Relaxed surfaces of Ag7BaCl12 (Im-3)

Miller indices refer to the conventional cell with roughly a = 9.9 Å. A slab's termination, or an adsorbate's site, needn't be the most stable one. Unless it was free, the lattice is the bulk crystal's, which may come from another functional.

A (110) slab (14 Ag, 2 Ba and 24 Cl atoms, net moment 0.9 μB), relaxed in r2SCAN with the first 18 atoms held:
40
Lattice="8.5008 0 0 -2.8336 8.0146 0 0 0 28.8268" pbc="T T F"
Cl 2.136 4.501 12.463
Ag 1.417 2.004 12.606
Ag 5.667 2.004 12.606
Ag 0 6.011 12.606
Ag 4.25 6.011 12.606
Cl -2.136 7.521 12.75
Cl -0.698 2.634 13.986
Cl 2.951 7.795 13.986
Cl 2.716 1.701 14.841
Cl 4.969 4.887 14.841
Cl -0.117 6.094 15.222
Ba 0 0 16.077
Ag 4.25 0 16.077
Ag -1.417 4.007 16.077
Ag 2.834 4.007 16.077
Cl 5.784 1.921 16.932
Cl 0.698 3.128 17.313
Cl 2.951 6.314 17.313
Cl 2.386 0.8 7.938
Cl 5.708 5.499 7.938
Cl 5.625 2.033 8.304
Ag -1.259 3.865 8.979
Ag 1.603 7.913 8.979
Ag -2.566 7.825 9.064
Cl 0.577 5.603 9.304
Ba 3.216 3.737 9.459
Cl 0.214 2.237 10.155
Cl 3.63 7.067 10.155
Cl 3.593 1.225 11.373
Cl 5.71 4.219 11.373
Cl 2.694 0.209 18.412
Cl 6.368 5.405 18.412
Ag 0.131 5.918 19.481
Cl 7.91 0.418 19.643
Ag 5.856 1.87 19.647
Ag 1.511 2.083 19.66
Ag 4.207 5.896 19.66
Cl 3.839 3.297 20.006
Cl 0.05 3.779 20.743
Cl 2.122 6.708 20.743

A (110) slab (14 Ag, 2 Ba and 24 Cl atoms, net moment 0.2 μB), relaxed in r2SCAN with the first 20 atoms held:
40
Lattice="8.5008 0 0 -2.8336 8.0146 0 0 0 28.8268" pbc="T T F"
Cl 2.386 0.8 6.688
Cl 5.708 5.499 6.688
Cl 5.625 2.033 7.054
Ag -1.259 3.865 7.729
Ag 1.603 7.913 7.729
Ag -2.566 7.825 7.814
Cl 0.577 5.603 8.054
Ba 3.216 3.737 8.209
Cl 0.214 2.237 8.905
Cl 3.63 7.067 8.905
Cl 3.593 1.225 10.123
Cl 5.71 4.219 10.123
Cl 2.136 4.501 11.213
Ag 1.417 2.004 11.356
Ag 5.667 2.004 11.356
Ag 0 6.011 11.356
Ag 4.25 6.011 11.356
Cl -2.136 7.521 11.5
Cl -0.698 2.634 12.736
Cl 2.951 7.795 12.736
Cl 2.67 1.721 13.789
Cl 4.935 4.924 13.789
Cl -0.349 6.258 14.273
Ba 8.345 0.11 14.833
Ag 2.799 4.032 14.922
Ag 4.123 0.08 15
Ag 6.966 4.101 15
Cl 5.757 1.94 15.675
Cl 0.597 3.254 16.013
Cl 2.799 6.367 16.013
Cl 2.511 0.32 17.44
Cl 6.202 5.54 17.44
Cl 7.693 0.571 18.449
Ag 5.64 2.023 18.435
Ag -0.03 6.032 18.393
Ag 1.288 2.225 18.458
Ag 3.999 6.059 18.458
Cl 3.609 3.459 18.668
Cl -0.117 3.877 19.601
Cl 1.973 6.833 19.601

A (110) slab with O added as an adsorbate (14 Ag, 2 Ba, 24 Cl and 1 O atoms, net moment 0.6 μB), relaxed in r2SCAN with the first 20 atoms held:
41
Lattice="8.5008 0 0 -2.8336 8.0146 0 0 0 28.8268" pbc="T T F"
Cl 2.386 0.8 6.688
Cl 5.708 5.499 6.688
Cl 5.625 2.033 7.054
Ag -1.259 3.865 7.729
Ag 1.603 7.913 7.729
Ag -2.566 7.825 7.814
Cl 0.577 5.603 8.054
Ba 3.216 3.737 8.209
Cl 0.214 2.237 8.905
Cl 3.63 7.067 8.905
Cl 3.593 1.225 10.123
Cl 5.71 4.219 10.123
Cl 2.136 4.501 11.213
Ag 1.417 2.004 11.356
Ag 5.667 2.004 11.356
Ag 0 6.011 11.356
Ag 4.25 6.011 11.356
Cl -2.136 7.521 11.5
Cl -0.698 2.634 12.736
Cl 2.951 7.795 12.736
Cl 4.927 4.844 13.707
Cl 2.696 1.709 13.767
Cl -0.263 6.204 14.134
Ag 2.758 4.035 14.79
Ba 5.577 7.999 14.832
Ag -1.417 4.027 14.878
Ag 4.16 0.035 15.011
Cl 5.813 1.902 15.753
Cl 2.839 6.257 15.993
Cl 0.723 3.216 16.133
Cl 6.33 5.431 17.109
Cl 2.671 0.226 17.345
Ag 6.313 2.434 18.213
Ag 0.223 5.768 18.177
Cl 7.718 0.228 18.274
Ag 4.319 5.823 18.441
Ag 1.259 1.964 18.486
O 4.454 3.668 18.739
Cl -0.356 3.571 19.571
Cl 2.256 6.166 19.606
Cl 3.421 2.894 19.778

A (110) slab with O added as an adsorbate (14 Ag, 2 Ba, 24 Cl and 1 O atoms, net moment 0.7 μB), relaxed in r2SCAN with the first 20 atoms held:
41
Lattice="8.5008 0 0 -2.8336 8.0146 0 0 0 28.8268" pbc="T T F"
Cl 2.386 0.8 6.688
Cl 5.708 5.499 6.688
Cl 5.625 2.033 7.054
Ag -1.259 3.865 7.729
Ag 1.603 7.913 7.729
Ag -2.566 7.825 7.814
Cl 0.577 5.603 8.054
Ba 3.216 3.737 8.209
Cl 0.214 2.237 8.905
Cl 3.63 7.067 8.905
Cl 3.593 1.225 10.123
Cl 5.71 4.219 10.123
Cl 2.136 4.501 11.213
Ag 1.417 2.004 11.356
Ag 5.667 2.004 11.356
Ag 0 6.011 11.356
Ag 4.25 6.011 11.356
Cl -2.136 7.521 11.5
Cl -0.698 2.634 12.736
Cl 2.951 7.795 12.736
Cl 2.784 1.792 13.673
Cl 4.881 4.987 13.801
Cl -0.151 6.208 14.108
Ag 7.05 4.051 14.822
Ba 0.115 0.084 14.851
Ag 2.811 3.967 14.929
Ag 1.504 8.001 14.959
Cl 5.925 1.828 15.759
Cl 0.629 3.06 16.004
Cl 2.675 5.986 16.421
Cl 6.406 5.507 16.996
Cl 2.79 0.425 17.126
Ag 0.399 6.009 17.965
Ag 6.775 2.57 18.176
Ag 2.133 2.678 18.155
Cl 7.894 0.271 18.254
Ag 4.637 5.927 18.586
Cl 4.443 3.508 18.988
Cl 0.185 3.854 19.353
Cl 2.03 7.264 19.792
O 3.233 6.222 20.094

A (110) slab (14 Ag, 2 Ba and 24 Cl atoms, net moment 0.3 μB), relaxed in r2SCAN with the first 20 atoms held:
40
Lattice="8.5008 0 0 -2.8336 8.0146 0 0 0 28.8268" pbc="T T F"
Cl 2.386 0.8 6.688
Cl 5.708 5.499 6.688
Cl 5.625 2.033 7.054
Ag -1.259 3.865 7.729
Ag 1.603 7.913 7.729
Ag -2.566 7.825 7.814
Cl 0.577 5.603 8.054
Ba 3.216 3.737 8.209
Cl 0.214 2.237 8.905
Cl 3.63 7.067 8.905
Cl 3.593 1.225 10.123
Cl 5.71 4.219 10.123
Cl 2.136 4.501 11.213
Ag 1.417 2.004 11.356
Ag 5.667 2.004 11.356
Ag 0 6.011 11.356
Ag 4.25 6.011 11.356
Cl -2.136 7.521 11.5
Cl -0.698 2.634 12.736
Cl 2.951 7.795 12.736
Cl 2.673 1.713 13.785
Cl 4.933 4.897 13.764
Cl -0.349 6.258 14.249
Ba 8.338 0.08 14.839
Ag 4.118 0.083 15.019
Ag 2.85 3.981 14.976
Ag 6.983 4.077 14.958
Cl 5.761 1.929 15.722
Cl 0.605 3.252 16.028
Cl 2.784 6.336 15.972
Cl 2.558 0.248 17.431
Cl 6.168 5.503 17.351
Ag -0.028 5.902 18.327
Cl 7.655 0.411 18.399
Ag 1.272 2.11 18.43
Ag 6.047 2.514 18.36
Ag 3.999 5.981 18.441
Cl 3.627 3.451 18.578
Cl -0.315 3.684 19.533
Cl 1.966 6.546 19.644

A (110) slab with OH added as an adsorbate (14 Ag, 2 Ba, 24 Cl, 1 H and 1 O atoms, net moment 1.9 μB), relaxed in r2SCAN with the first 20 atoms held:
42
Lattice="8.5008 0 0 -2.8336 8.0146 0 0 0 28.8268" pbc="T T F"
Cl 0.05 3.779 6.834
Cl 2.122 6.708 6.834
Cl 3.839 3.297 7.571
Cl 7.91 0.418 7.933
Ag 5.856 1.87 7.93
Ag 1.511 2.083 7.917
Ag 4.207 5.896 7.917
Ag 0.131 5.918 8.096
Cl 2.694 0.209 9.165
Cl 6.368 5.405 9.165
Cl 0.698 3.128 10.264
Cl 2.951 6.314 10.264
Cl 5.784 1.921 10.645
Ba 0 0 11.5
Ag 4.25 0 11.5
Ag -1.417 4.007 11.5
Ag 2.834 4.007 11.5
Cl -0.117 6.094 12.355
Cl 2.716 1.701 12.736
Cl 4.969 4.887 12.736
Cl 3.079 7.706 13.58
Cl -0.657 2.514 13.686
Ag 5.806 1.76 14.904
Cl -2.008 7.461 14.901
Ag -0.083 5.873 14.998
Ag 1.615 1.993 15.077
Ag 4.342 5.98 15.094
Cl 2.077 4.623 15.264
Cl 5.634 3.929 16.035
Cl 3.862 0.961 16.221
O -0.425 5.617 17.145
Cl 4.049 7.046 17.449
Cl 0.569 2.242 17.464
H 0.427 5.802 17.576
Ag -1.83 7.497 18.11
Ba 3.519 3.487 18.296
Ag -1.054 3.892 18.336
Ag 2.18 7.765 18.918
Cl 6.131 1.963 19.185
Cl 1.579 5.429 19.547
Cl 2.831 0.661 19.624
Cl 5.984 5.297 19.61

A (110) slab with OH added as an adsorbate (14 Ag, 2 Ba, 24 Cl, 1 H and 1 O atoms, net moment 1.9 μB), relaxed in r2SCAN with the first 20 atoms held:
42
Lattice="8.5008 0 0 -2.8336 8.0146 0 0 0 28.8268" pbc="T T F"
Cl 0.05 3.779 6.834
Cl 2.122 6.708 6.834
Cl 3.839 3.297 7.571
Cl 7.91 0.418 7.933
Ag 5.856 1.87 7.93
Ag 1.511 2.083 7.917
Ag 4.207 5.896 7.917
Ag 0.131 5.918 8.096
Cl 2.694 0.209 9.165
Cl 6.368 5.405 9.165
Cl 0.698 3.128 10.264
Cl 2.951 6.314 10.264
Cl 5.784 1.921 10.645
Ba 0 0 11.5
Ag 4.25 0 11.5
Ag -1.417 4.007 11.5
Ag 2.834 4.007 11.5
Cl -0.117 6.094 12.355
Cl 2.716 1.701 12.736
Cl 4.969 4.887 12.736
Cl 2.986 7.751 13.707
Cl -0.714 2.552 13.777
Cl -2.092 7.507 14.836
Ag 0.024 6.031 14.912
Ag 5.677 1.869 14.955
Ag 4.311 5.996 15.115
Ag 1.454 1.992 15.152
Cl 2.116 4.532 15.206
Cl 5.614 4.005 16.175
Cl 3.694 1.16 16.255
Cl -0.185 5.836 17.38
Cl 3.995 6.989 17.611
Cl 0.574 2.112 17.824
Ba 3.308 3.779 18.394
Ag -1.172 3.77 18.504
Ag -1.948 7.528 18.52
Cl 5.814 1.851 19.139
Ag 2.19 7.608 19.146
O 1.99 5.591 19.666
Cl 5.903 5.207 19.866
Cl 2.928 0.377 20.022
H 1.167 5.569 20.167

A (110) slab (14 Ag, 2 Ba and 24 Cl atoms, net moment 1 μB), relaxed in r2SCAN with the first 20 atoms held:
40
Lattice="8.5008 0 0 -2.8336 8.0146 0 0 0 28.8268" pbc="T T F"
Cl 0.05 3.779 6.834
Cl 2.122 6.708 6.834
Cl 3.839 3.297 7.571
Cl 7.91 0.418 7.933
Ag 5.856 1.87 7.93
Ag 1.511 2.083 7.917
Ag 4.207 5.896 7.917
Ag 0.131 5.918 8.096
Cl 2.694 0.209 9.165
Cl 6.368 5.405 9.165
Cl 0.698 3.128 10.264
Cl 2.951 6.314 10.264
Cl 5.784 1.921 10.645
Ba 0 0 11.5
Ag 4.25 0 11.5
Ag -1.417 4.007 11.5
Ag 2.834 4.007 11.5
Cl -0.117 6.094 12.355
Cl 2.716 1.701 12.736
Cl 4.969 4.887 12.736
Cl -0.556 2.476 13.683
Cl 3.149 7.717 13.684
Ag 5.92 1.828 14.973
Ag 1.559 1.853 15.141
Ag 0.194 5.879 15.082
Ag 4.447 5.934 15.142
Cl 2.211 4.454 15.299
Cl -1.822 7.306 15.471
Cl 3.878 1.148 16.214
Cl 5.883 3.982 16.213
Cl 0.409 2.17 17.544
Cl 3.762 6.913 17.546
Ba 3.401 3.611 18.2
Ag -2.228 7.592 18.377
Cl 0.798 5.452 18.624
Ag -1.06 3.741 18.718
Ag 1.791 7.774 18.719
Cl 5.828 1.896 19.32
Cl 2.591 0.704 19.68
Cl 5.873 5.344 19.679

A (110) slab with H added as an adsorbate (14 Ag, 2 Ba, 24 Cl and 1 H atoms, net moment 0.9 μB), relaxed in r2SCAN with the first 20 atoms held:
41
Lattice="8.5008 0 0 -2.8336 8.0146 0 0 0 28.8268" pbc="T T F"
Cl 2.386 0.8 6.688
Cl 5.708 5.499 6.688
Cl 5.625 2.033 7.054
Ag -1.259 3.865 7.729
Ag 1.603 7.913 7.729
Ag -2.566 7.825 7.814
Cl 0.577 5.603 8.054
Ba 3.216 3.737 8.209
Cl 0.214 2.237 8.905
Cl 3.63 7.067 8.905
Cl 3.593 1.225 10.123
Cl 5.71 4.219 10.123
Cl 2.136 4.501 11.213
Ag 1.417 2.004 11.356
Ag 5.667 2.004 11.356
Ag 0 6.011 11.356
Ag 4.25 6.011 11.356
Cl -2.136 7.521 11.5
Cl -0.698 2.634 12.736
Cl 2.951 7.795 12.736
Cl 2.694 1.752 13.722
Cl 4.913 4.89 13.722
Cl -0.192 6.147 14.121
Ag -1.401 3.98 14.891
Ag 2.877 3.976 14.892
Ba -2.776 7.974 14.92
Ag 1.448 8.009 14.891
Cl 5.986 1.778 15.669
Cl 0.822 3.239 16.192
Cl 2.888 6.16 16.192
Cl 2.776 0.251 17.104
Cl 6.356 5.314 17.104
Ag 0.45 5.693 17.441
Ag 5.951 1.803 18.36
Cl 7.982 0.367 18.456
Ag 1.668 1.976 18.538
Ag 4.36 5.783 18.538
Cl 3.992 3.188 18.878
Cl 0.466 3.781 19.824
Cl 2.257 6.314 19.824
H 1.462 4.977 19.894

A (110) slab (14 Ag, 2 Ba and 24 Cl atoms, net moment 0.3 μB), relaxed in r2SCAN with the first 20 atoms held:
40
Lattice="8.5008 0 0 -2.8336 8.0146 0 0 0 28.8268" pbc="T T F"
Cl 2.386 0.8 6.688
Cl 5.708 5.499 6.688
Cl 5.625 2.033 7.054
Ag -1.259 3.865 7.729
Ag 1.603 7.913 7.729
Ag -2.566 7.825 7.814
Cl 0.577 5.603 8.054
Ba 3.216 3.737 8.209
Cl 0.214 2.237 8.905
Cl 3.63 7.067 8.905
Cl 3.593 1.225 10.123
Cl 5.71 4.219 10.123
Cl 2.136 4.501 11.213
Ag 1.417 2.004 11.356
Ag 5.667 2.004 11.356
Ag 0 6.011 11.356
Ag 4.25 6.011 11.356
Cl -2.136 7.521 11.5
Cl -0.698 2.634 12.736
Cl 2.951 7.795 12.736
Cl 2.668 1.72 13.784
Cl 4.935 4.926 13.784
Cl -0.347 6.257 14.265
Ba 8.347 0.109 14.83
Ag 2.784 4.043 14.892
Ag 4.121 0.08 15.001
Ag 6.965 4.102 15.001
Cl 5.754 1.942 15.684
Cl 0.601 3.256 16.01
Cl 2.798 6.363 16.01
Cl 2.509 0.326 17.442
Cl 6.196 5.541 17.442
Cl 7.692 0.572 18.447
Ag 5.641 2.022 18.431
Ag -0.032 6.034 18.391
Ag 1.287 2.225 18.464
Ag 3.998 6.06 18.464
Cl 3.608 3.46 18.677
Cl -0.123 3.876 19.601
Cl 1.971 6.838 19.601

A (110) slab with O2H added as an adsorbate (14 Ag, 2 Ba, 24 Cl, 1 H and 2 O atoms, net moment 1.6 μB), relaxed in r2SCAN with the first 20 atoms held:
43
Lattice="8.5008 0 0 -2.8336 8.0146 0 0 0 28.8268" pbc="T T F"
Cl 2.386 0.8 6.688
Cl 5.708 5.499 6.688
Cl 5.625 2.033 7.054
Ag -1.259 3.865 7.729
Ag 1.603 7.913 7.729
Ag -2.566 7.825 7.814
Cl 0.577 5.603 8.054
Ba 3.216 3.737 8.209
Cl 0.214 2.237 8.905
Cl 3.63 7.067 8.905
Cl 3.593 1.225 10.123
Cl 5.71 4.219 10.123
Cl 2.136 4.501 11.213
Ag 1.417 2.004 11.356
Ag 5.667 2.004 11.356
Ag 0 6.011 11.356
Ag 4.25 6.011 11.356
Cl -2.136 7.521 11.5
Cl -0.698 2.634 12.736
Cl 2.951 7.795 12.736
Cl 2.7 1.724 13.762
Cl 4.951 4.871 13.754
Cl -0.33 6.231 14.204
Ba 8.404 0.077 14.803
Ag 4.161 0.061 14.958
Ag 2.865 3.99 14.955
Ag 6.988 4.073 14.984
Cl 5.798 1.916 15.806
Cl 0.642 3.28 16.004
Cl 2.842 6.342 15.973
Cl 2.601 0.317 17.307
Cl 6.289 5.468 17.371
Ag 0.103 5.979 18.279
Cl 7.843 0.508 18.398
Ag 5.537 1.709 18.386
Ag 1.386 2.171 18.409
Ag 4.114 6.036 18.406
Cl 3.628 3.478 18.491
Cl 2.095 6.873 19.515
Cl 0.036 3.814 19.675
O 5.558 1.891 20.715
H 7.195 2.824 20.747
O 6.559 2.383 21.4

A (110) slab with O2H added as an adsorbate (14 Ag, 2 Ba, 24 Cl, 1 H and 2 O atoms, net moment 1.3 μB), relaxed in r2SCAN with the first 20 atoms held:
43
Lattice="8.5008 0 0 -2.8336 8.0146 0 0 0 28.8268" pbc="T T F"
Cl 0.05 3.779 6.834
Cl 2.122 6.708 6.834
Cl 3.839 3.297 7.571
Cl 7.91 0.418 7.933
Ag 5.856 1.87 7.93
Ag 1.511 2.083 7.917
Ag 4.207 5.896 7.917
Ag 0.131 5.918 8.096
Cl 2.694 0.209 9.165
Cl 6.368 5.405 9.165
Cl 0.698 3.128 10.264
Cl 2.951 6.314 10.264
Cl 5.784 1.921 10.645
Ba 0 0 11.5
Ag 4.25 0 11.5
Ag -1.417 4.007 11.5
Ag 2.834 4.007 11.5
Cl -0.117 6.094 12.355
Cl 2.716 1.701 12.736
Cl 4.969 4.887 12.736
Cl -0.701 2.583 13.686
Cl 2.944 7.765 13.799
Ag 5.609 2.088 14.898
Ag 0.18 6.288 15.002
Cl -2.162 7.488 14.961
Ag 1.351 1.981 15.065
Cl 2.134 4.499 15.131
Ag 4.214 6.058 15.132
Cl 3.553 1.296 16.213
Cl 5.529 4.25 16.316
Cl 0.115 2.206 17.529
Cl 0.268 5.923 17.647
Cl 3.693 6.96 17.92
Ba 2.929 3.743 18.217
Ag 4.376 0.011 18.608
Ag -1.313 4.014 18.56
Ag -2.471 7.833 18.68
Cl 5.526 2.222 19.273
Cl 2.395 0.926 19.789
Cl 6.226 5.688 20.134
O 0.909 4.379 20.236
O 0.725 5.533 20.849
H -0.269 5.683 20.808

A (110) slab with H added as an adsorbate (14 Ag, 2 Ba, 24 Cl and 1 H atoms, net moment 0.6 μB), relaxed in r2SCAN with the first 20 atoms held:
41
Lattice="8.5008 0 0 -2.8336 8.0146 0 0 0 28.8268" pbc="T T F"
Cl 2.386 0.8 6.688
Cl 5.708 5.499 6.688
Cl 5.625 2.033 7.054
Ag -1.259 3.865 7.729
Ag 1.603 7.913 7.729
Ag -2.566 7.825 7.814
Cl 0.577 5.603 8.054
Ba 3.216 3.737 8.209
Cl 0.214 2.237 8.905
Cl 3.63 7.067 8.905
Cl 3.593 1.225 10.123
Cl 5.71 4.219 10.123
Cl 2.136 4.501 11.213
Ag 1.417 2.004 11.356
Ag 5.667 2.004 11.356
Ag 0 6.011 11.356
Ag 4.25 6.011 11.356
Cl -2.136 7.521 11.5
Cl -0.698 2.634 12.736
Cl 2.951 7.795 12.736
Cl 2.752 1.784 13.683
Cl 4.896 4.981 13.796
Cl -0.17 6.195 14.122
Ba 0.126 0.087 14.86
Ag 7.028 4.023 14.885
Ag 1.463 7.994 14.918
Ag 2.863 3.978 14.962
Cl 5.939 1.756 15.676
Cl 0.675 3.142 16.03
Cl 2.724 6.089 16.418
Cl 2.768 0.345 17.141
Cl 6.311 5.463 17.054
Ag 0.353 5.79 17.525
Ag 6.075 2.081 18.351
Ag 1.686 2.185 18.45
Cl 8.026 0.561 18.518
Ag 4.421 5.966 18.607
Cl 4.014 3.324 18.832
Cl 0.545 4.137 19.536
H 1.865 5.414 20.129
Cl 2.697 6.439 20.443

A (110) slab (14 Ag, 2 Ba and 24 Cl atoms, net moment 0.7 μB), relaxed in r2SCAN+rVV10 with the first 16 atoms held:
40
Lattice="8.4391 0 0 -2.813 7.9564 0 0 0 28.7402" pbc="T T F"
Cl 2.127 4.464 12.441
Ag 1.407 1.989 12.579
Ag 5.626 1.989 12.579
Ag 0 5.967 12.579
Ag 4.22 5.967 12.579
Cl -2.127 7.471 12.716
Cl -0.686 2.622 13.95
Cl 2.925 7.73 13.95
Cl 2.701 1.683 14.79
Cl 4.94 4.849 14.79
Cl -0.112 6.047 15.183
Ba 0 0 16.024
Ag 4.22 0 16.024
Ag -1.407 3.978 16.024
Ag 2.813 3.978 16.024
Cl 5.738 1.91 16.865
Cl 2.344 0.837 7.941
Cl 5.618 5.468 7.941
Cl 5.582 2.02 8.314
Ag -1.277 3.856 9.004
Ag 1.565 7.875 9.004
Ag -2.512 7.743 9.148
Cl 0.498 5.615 9.449
Ba 3.171 3.725 9.468
Cl 0.192 2.233 10.183
Cl 3.585 7.031 10.183
Cl 3.556 1.2 11.363
Cl 5.68 4.204 11.363
Cl 0.716 3.117 17.149
Cl 2.926 6.242 17.149
Cl 2.663 0.24 18.261
Cl 6.288 5.365 18.261
Ag 0.147 5.863 19.296
Cl 7.876 0.398 19.488
Ag 1.483 2.076 19.523
Ag 4.163 5.866 19.523
Ag 5.813 1.857 19.552
Cl 3.782 3.293 19.858
Cl -0.024 3.724 20.576
Cl 2.107 6.738 20.576

A (100) slab (21 Ag, 3 Ba and 36 Cl atoms, net moment 2.7 μB), relaxed in r2SCAN+rVV10:
60
Lattice="9.7446 0 0 0 9.7446 0 0 0 30.4169" pbc="T T F"
Cl 7.07 4.727 8.339
Cl 2.674 5.017 8.339
Cl 9.263 1.668 8.635
Ag 1.363 3.104 8.616
Ag 8.381 6.641 8.616
Cl 0.482 8.077 8.635
Cl 3.033 1.604 10.05
Cl 6.711 8.141 10.05
Ag 4.872 0 10.307
Ag 0 4.872 10.267
Ag 0 0 10.369
Cl 6.329 1.901 10.351
Cl 3.416 7.843 10.351
Ba 4.872 4.872 10.496
Cl 1.96 4.814 11.944
Cl 7.784 4.93 11.944
Cl 9.724 1.721 12.202
Cl 0.021 8.023 12.202
Ag 2.426 2.393 12.668
Ag 7.264 2.456 12.711
Ag 2.48 7.288 12.711
Ag 7.319 7.352 12.668
Cl 4.799 3.12 13.335
Cl 4.946 6.624 13.335
Cl 2.903 0.025 13.497
Cl 6.841 9.719 13.497
Cl 8.058 3.014 15.144
Cl 1.686 6.731 15.144
Ba 0 0 15.208
Ag 4.872 0 15.208
Ag 0 4.872 15.208
Ag 4.872 4.872 15.208
Cl 1.686 3.014 15.273
Cl 8.058 6.731 15.273
Cl 6.841 0.025 16.919
Cl 2.903 9.719 16.919
Cl 4.946 3.12 17.082
Cl 4.799 6.624 17.082
Ag 7.319 2.393 17.748
Ag 2.48 2.456 17.706
Ag 7.264 7.288 17.706
Ag 2.426 7.352 17.748
Cl 0.021 1.721 18.215
Cl 9.724 8.023 18.215
Cl 7.784 4.814 18.473
Cl 1.96 4.93 18.473
Ba 4.872 4.872 19.921
Ag 0 0 20.048
Ag 4.872 0 20.11
Cl 3.416 1.901 20.066
Ag 0 4.872 20.149
Cl 6.329 7.843 20.066
Cl 6.711 1.604 20.367
Cl 3.033 8.141 20.367
Cl 0.482 1.668 21.781
Ag 8.381 3.104 21.801
Ag 1.363 6.641 21.801
Cl 9.263 8.077 21.781
Cl 2.674 4.727 22.078
Cl 7.07 5.017 22.078

A (321) slab (28 Ag, 4 Ba and 48 Cl atoms, net moment 1.4 μB), relaxed in r2SCAN+rVV10 with the first 30 atoms held:
80
Lattice="8.4391 0 0 -2.813 21.0507 0 0 0 27.0844" pbc="T T F"
Cl -0.112 13.216 11.541
Ag 1.407 5.263 11.955
Ag 5.626 5.263 11.955
Ag 0 15.788 11.955
Ag 4.22 15.788 11.955
Cl 0.112 18.361 12.369
Cl 5.514 20.44 12.539
Cl 0.686 2.969 12.895
Cl -0.686 6.309 13.043
Cl 4.94 8.689 13.109
Cl -0.112 9.949 13.088
Ag 2.813 1.504 13.257
Ag 7.033 1.504 13.257
Ag 1.407 12.029 13.257
Ba 5.626 12.029 13.257
Cl 2.925 14.109 13.426
Cl 6.313 15.369 13.406
Cl 3.499 17.749 13.471
Cl 4.94 0.038 13.62
Cl 5.738 3.618 13.976
Cl 2.701 5.697 14.145
Ag 2.813 8.27 14.559
Ag 7.033 8.27 14.559
Ag 1.407 18.795 14.559
Ag 5.626 18.795 14.559
Cl 2.925 10.842 14.974
Cl -0.112 12.922 15.143
Cl 0.686 16.502 15.499
Cl -0.686 19.842 15.648
Cl 2.701 2.431 15.692
Cl 0.672 12.682 8.188
Cl 1.627 2.543 8.472
Cl 5.33 20.784 9.086
Ag -1.443 12.759 9.335
Ag 8.02 2.104 9.602
Cl 0.527 20.558 9.55
Ag 2.404 13.318 9.892
Cl 7.806 4.431 10.121
Cl 5.56 7.052 10.142
Cl 6.134 10.369 10.142
Ag 3.358 1.888 10.172
Cl 5.419 17.382 10.337
Cl 4.927 13.65 10.389
Cl 2.038 16.05 10.439
Ag 4.049 8.967 10.539
Ag -1.452 19.325 10.5
Cl 5.87 1.649 10.584
Cl 1.895 7.625 10.857
Ag -0.604 8.411 10.898
Ba 3.032 19.353 10.887
Cl 3.532 4.163 11.054
Cl 2.842 10.999 11.227
Cl 0.712 7.967 15.849
Ag 4.183 4.543 15.935
Ba -0.046 4.705 15.896
Cl 5.732 6.605 15.948
Ag -1.452 15.162 15.908
Cl 7.956 1.418 16.102
Ag 2.548 14.632 16.129
Cl 5.019 13.594 16.245
Cl 6.331 10.352 16.4
Cl 3.136 19.563 16.635
Ag 0.159 11.29 17.05
Ag 5.705 1.044 17.132
Ag 4.11 11.323 17.304
Ag 1.622 0.805 17.367
Cl 5.791 3.499 17.616
Cl 2.589 5.528 17.719
Ag 4.78 18.016 17.884
Cl 2.028 12.661 17.953
Ag 6.232 8.134 18.137
Cl -1.789 16.327 18.116
Ba 0.514 18.386 18.095
Cl 2.892 16.387 18.206
Cl 3.744 8.932 18.336
Ag 1.573 7.629 18.492
Cl 3.784 0.431 18.64
Cl -0.509 6.317 18.784
Cl -2.216 19.902 18.763
Cl 0.243 9.681 18.933

A (310) slab (28 Ag, 4 Ba and 48 Cl atoms, net moment 0.4 μB), relaxed in r2SCAN+rVV10 with the first 36 atoms held:
80
Lattice="9.7446 0 0 -4.8723 15.4076 0 0 0 28.1261" pbc="T T F"
Cl 0 0.253 11.795
Cl 4.872 5.313 12.023
Cl -1.939 10.671 11.971
Cl 1.939 10.671 11.971
Cl 3.128 2.154 12.224
Cl 6.617 2.154 12.224
Ag 2.436 4.622 12.522
Ag 7.308 4.622 12.522
Ag 0 12.326 12.522
Ba 4.872 12.326 12.522
Cl -1.745 7.091 12.821
Cl 1.745 7.091 12.821
Cl 0 3.932 13.021
Cl -1.939 13.981 13.074
Cl 1.939 13.981 13.074
Cl 4.872 8.991 13.25
Ag 0 1.541 14.063
Ag 4.872 1.541 14.063
Ag -2.436 9.245 14.063
Ag 2.436 9.245 14.063
Cl 0 9.498 14.876
Cl 2.934 4.508 15.052
Cl 6.811 4.508 15.052
Cl 4.872 14.557 15.105
Cl -3.128 11.398 15.305
Cl 3.128 11.398 15.305
Ba 0 6.163 15.604
Ag 4.872 6.163 15.604
Ag -2.436 13.867 15.604
Ag 2.436 13.867 15.604
Cl 3.128 0.928 15.902
Cl 6.617 0.928 15.902
Cl 0 13.176 16.103
Cl 2.934 7.818 16.155
Cl 6.811 7.818 16.155
Cl 0 2.828 16.331
Cl 5.256 5.593 8.17
Cl -0.282 10.932 8.335
Cl 1.891 1.531 8.883
Cl 7.866 1.648 8.91
Ag 3.458 6.837 9.037
Cl 1.565 8.268 9.232
Ag -2.606 10.56 9.33
Ag 2.229 10.684 9.327
Cl -2.124 8.152 9.435
Ag 0.078 3.083 9.491
Ag 0.039 12.943 9.599
Ba 4.896 3.062 9.732
Cl 4.725 10.005 9.717
Cl -3.049 12.994 9.731
Cl 2.925 13.077 9.687
Cl 1.92 4.733 9.833
Cl 8.185 4.817 10.022
Cl -0.01 15.31 10.131
Ag -0.107 7.2 10.84
Ag 2.498 15.383 10.847
Ag -2.506 15.326 10.859
Ag 5.538 7.653 10.954
Ag 4.783 10.65 17.1
Ag 0.676 10.793 17.227
Ag 2.515 3.14 17.256
Ag 7.195 3.133 17.257
Cl 3.119 13.825 18.108
Cl 4.847 3.163 18.247
Cl -2.951 13.81 18.286
Ba 4.949 0.027 18.378
Cl 7.931 5.34 18.545
Cl 1.708 5.389 18.523
Cl -0.138 8.386 18.458
Cl 2.783 10.237 18.713
Ag -4.848 15.402 18.685
Ag 7.129 7.687 18.814
Ag 2.356 7.786 18.785
Cl 6.404 10.088 18.978
Ag -1.522 11.632 19.02
Ag -0.03 3.562 19.095
Cl 4.735 7.044 19.147
Cl 1.75 1.645 19.399
Cl 7.945 1.61 19.394
Cl 0.333 12.809 19.869
